Relaxed point defects in Li2MgS2 (P-3m1)

Each is one defect in a periodic cell, named by the atoms that it adds and removes. Nearby atoms may have rearranged, and its site needn't be the most stable one. Unless it was free, the lattice is the bulk crystal's, which may come from another functional.

P in place of one S atom (Li24Mg12PS23, charge +3), loosely relaxed in r2SCAN+rVV10:
60
Lattice="7.6626 0 -6.2641 -3.8313 6.636 -6.2641 3.8313 6.636 6.2641" pbc="T T T"
Li 1.849 5.612 -8.623
Li 5.736 5.451 -8.527
Li 3.91 8.879 -8.183
S 3.722 4.51 -7.764
S 1.952 7.799 -7.758
S 5.799 7.681 -7.703
P 7.006 2.419 -6.281
Mg 0.043 6.592 -6.27
Mg 3.768 6.718 -6.222
Mg 1.942 9.973 -6.233
Mg 5.812 9.992 -6.222
Mg 7.664 6.767 -6.126
Mg 5.059 3.752 -5.994
S 5.821 12.296 -4.85
S 1.889 5.528 -4.764
S -0.019 8.814 -4.791
S 3.838 8.89 -4.823
S 3.712 2.24 -4.73
S -1.888 5.504 -4.748
S 5.7 5.655 -4.709
S 7.686 8.889 -4.743
Li 5.677 1.188 -3.95
Li 0.008 4.336 -4.037
Li 3.897 11.072 -3.952
Li 7.612 4.601 -3.869
Li 1.931 7.741 -3.918
Li 5.735 7.854 -3.874
Li 7.646 11.106 -3.929
Li 3.749 4.497 -3.787
Li -1.751 7.617 -3.835
Li 0.189 2.042 -2.495
Li 1.979 12.08 -2.38
Li 3.857 2.214 -2.324
Li 9.681 5.45 -2.324
Li 1.945 5.514 -2.289
Li 5.764 5.587 -2.263
Li 0.035 8.804 -2.307
Li 3.815 8.827 -2.304
Li 7.668 8.913 -2.293
S 2.035 1.005 -1.492
S 3.886 4.441 -1.45
S 7.723 4.483 -1.478
S 0.057 10.984 -1.473
S 3.843 11.037 -1.455
S 1.895 7.666 -1.428
S 5.793 7.765 -1.433
S 9.717 7.81 -1.409
S 0.01 4.088 -1.287
Mg 2.223 3.273 -0.091
Mg 0.23 13.016 -0.099
Mg 3.859 6.626 -0.001
Mg 1.943 9.902 -0.009
Mg 5.65 9.944 -0.016
Mg 7.596 6.622 0.07
S 3.833 8.788 1.441
S 1.886 5.449 1.471
S 5.759 5.491 1.453
Li 3.859 4.391 2.323
Li 1.939 7.726 2.252
Li 5.757 7.651 2.31

P in place of one S atom (Li24Mg12PS23, charge +2, atomic moments summing to 0.5 μB), relaxed in r2SCAN+rVV10:
60
Lattice="7.6626 0 -6.2641 -3.8313 6.636 -6.2641 3.8313 6.636 6.2641" pbc="T T T"
Li 5.679 5.498 -8.565
Li 1.861 5.566 -8.618
Li 3.87 8.853 -8.26
S 3.74 4.446 -7.758
S 5.784 7.697 -7.756
S 1.933 7.76 -7.768
Mg 5.302 3.368 -6.252
Mg 0.021 6.62 -6.277
Mg 3.802 6.639 -6.243
Mg 1.967 9.976 -6.24
Mg 5.788 9.967 -6.245
Mg 7.672 6.715 -6.145
P 7.652 2.755 -5.585
S 3.743 2.216 -4.766
S 1.883 5.513 -4.765
S -1.952 5.578 -4.772
S 5.695 5.571 -4.796
S 0.102 8.824 -4.771
S 3.85 8.865 -4.834
S 7.656 8.866 -4.788
S 5.783 12.246 -4.827
Li -0.044 4.404 -4.159
Li 5.697 1.173 -3.995
Li -1.825 7.772 -3.963
Li 3.865 11.065 -3.955
Li 3.805 4.444 -3.905
Li 7.655 4.639 -3.867
Li 1.983 7.703 -3.911
Li 5.718 7.774 -3.921
Li 7.635 11.075 -3.948
Li 0 2.104 -2.332
Li 3.831 2.2 -2.339
Li 1.925 5.461 -2.269
Li 9.613 5.507 -2.323
Li 5.753 5.57 -2.314
Li 0.045 8.798 -2.318
Li 3.811 8.838 -2.318
Li 7.625 8.839 -2.347
Li 1.96 12.126 -2.346
S 1.95 1.054 -1.454
S 3.897 4.429 -1.487
S 7.684 4.431 -1.481
S 9.541 7.72 -1.458
S 5.732 7.751 -1.45
S 0.024 10.995 -1.485
S 1.904 7.662 -1.437
S 3.823 11.037 -1.442
S -0.008 4.128 -1.059
Mg 0.01 13.088 -0.162
Mg 2.352 3.343 0.032
Mg 7.64 6.635 -0.007
Mg 3.857 6.651 0.016
Mg 1.903 9.906 -0.014
Mg 5.681 9.933 -0.008
S 1.971 5.534 1.489
S 5.771 5.524 1.451
S 3.807 8.839 1.485
Li 1.906 7.744 2.342
Li 5.714 7.705 2.335
Li 3.891 4.424 2.358
